Relaxed structures: Si0.4375Ge0.5625/Si0.90625Ge0.09375 on Si0.90625Ge0.09375(001)

Each layer is strained to the substrate's lattice, and an alloy is one quasirandom cell.

Bulk Si0.4375Ge0.5625, strained in its (001) plane (18 Ge and 14 Si atoms), relaxed in r2SCAN+rVV10:
32
Lattice="7.7103 0 0 0 7.7103 0 0 0 11.2306" pbc="T T T"
Si 7.682 0.014 0.702
Ge 0 3.842 0.674
Ge 3.855 3.872 0.702
Ge 3.885 7.694 0.73
Ge 1.915 3.878 2.14
Ge 5.795 3.876 2.139
Ge 1.894 7.691 2.11
Si 5.816 7.688 2.111
Ge 5.79 1.887 3.537
Si 1.891 5.794 3.535
Si 5.82 5.818 3.51
Ge 1.922 1.92 3.567
Si 3.864 1.913 4.933
Ge 3.862 5.794 4.875
Si 7.704 5.816 4.904
Si 7.703 1.896 4.956
Ge 3.855 0.012 6.346
Ge 3.886 3.84 6.317
Ge 7.681 3.869 6.288
Si 7.709 7.696 6.317
Ge 1.916 3.875 7.731
Si 5.797 3.877 7.729
Si 1.895 7.687 7.704
Si 5.814 7.689 7.704
Ge 1.889 1.887 9.127
Ge 5.821 1.921 9.097
Si 1.918 5.817 9.098
Si 5.792 5.791 9.072
Ge 3.863 1.916 10.524
Ge 3.862 5.796 10.465
Ge 7.703 5.819 10.496
Si 7.701 1.896 10.55

A superlattice of the two layers (30 Ge and 66 Si atoms), relaxed in r2SCAN:
96
Lattice="7.7103 0 0 0 7.7103 0 0 0 33.1914" pbc="T T T"
Ge 3.858 3.86 0.69
Ge 7.707 3.856 0.675
Ge 3.881 7.704 0.697
Si 7.685 7.707 0.693
Ge 1.918 3.875 2.138
Ge 5.792 3.872 2.141
Ge 1.898 7.69 2.104
Si 5.81 7.689 2.096
Ge 5.791 1.882 3.536
Si 1.897 5.793 3.53
Si 5.814 5.821 3.502
Ge 1.921 1.918 3.566
Si 3.864 1.911 4.934
Ge 3.863 5.796 4.877
Si 7.703 5.817 4.896
Si 7.702 1.893 4.957
Ge 3.887 3.839 6.32
Ge 7.68 3.87 6.286
Si 7.709 7.694 6.317
Ge 3.855 0.012 6.351
Ge 1.915 3.874 7.736
Si 5.798 3.877 7.733
Si 1.893 7.686 7.707
Si 5.816 7.688 7.707
Ge 1.886 1.884 9.135
Ge 5.823 1.919 9.103
Si 1.917 5.819 9.104
Si 5.793 5.792 9.077
Ge 3.863 1.913 10.533
Ge 3.862 5.799 10.471
Ge 7.702 5.82 10.506
Si 7.699 1.894 10.563
Ge 0 3.842 11.917
Ge 3.854 3.874 11.936
Si 7.679 0.013 11.95
Ge 3.888 7.692 11.979
Ge 1.919 3.882 13.381
Ge 5.791 3.88 13.378
Ge 1.892 7.688 13.36
Si 5.818 7.687 13.37
Ge 1.925 1.924 14.81
Ge 5.788 1.899 14.785
Si 1.893 5.791 14.786
Si 5.819 5.81 14.765
Ge 3.861 5.793 16.141
Si 3.863 1.92 16.192
Si 7.704 1.927 16.199
Si 7.705 5.787 16.163
Si 3.862 3.843 17.535
Si 7.704 3.862 17.53
Si 7.707 7.706 17.535
Si 3.86 0.015 17.55
Si 1.926 0.001 18.884
Si 1.928 3.856 18.881
Si 5.783 3.859 18.897
Si 5.785 7.709 18.901
Si 1.927 1.925 20.238
Si 1.929 5.786 20.232
Si 5.784 1.929 20.252
Si 5.782 5.782 20.257
Si 0.006 1.925 21.597
Si 3.85 1.924 21.602
Si 0.012 5.786 21.597
Si 3.844 5.786 21.6
Si 0.03 3.854 22.937
Si 3.825 3.858 22.945
Si 0.006 0.001 22.958
Si 3.85 7.707 22.965
Si 1.924 0.004 24.328
Si 1.924 3.852 24.326
Ge 5.787 3.877 24.303
Si 5.787 7.691 24.307
Si 1.927 1.928 25.694
Ge 5.782 1.903 25.718
Si 1.904 5.783 25.672
Si 5.807 5.806 25.694
Si 0.031 1.925 27.08
Si 3.824 1.927 27.084
Si 0.007 5.787 27.059
Ge 3.85 5.784 27.061
Si 3.844 0.021 28.446
Si 0.007 3.858 28.421
Si 0.011 7.709 28.427
Si 3.848 3.835 28.451
Si 1.925 0 29.796
Si 5.785 0.006 29.774
Si 5.792 3.85 29.782
Si 1.918 3.855 29.803
Si 5.789 1.924 31.142
Si 5.786 5.786 31.127
Si 1.92 1.921 31.156
Si 1.923 5.789 31.151
Si 3.859 1.925 32.491
Si 7.705 1.898 32.508
Si 3.862 5.784 32.479
Si 7.702 5.81 32.497
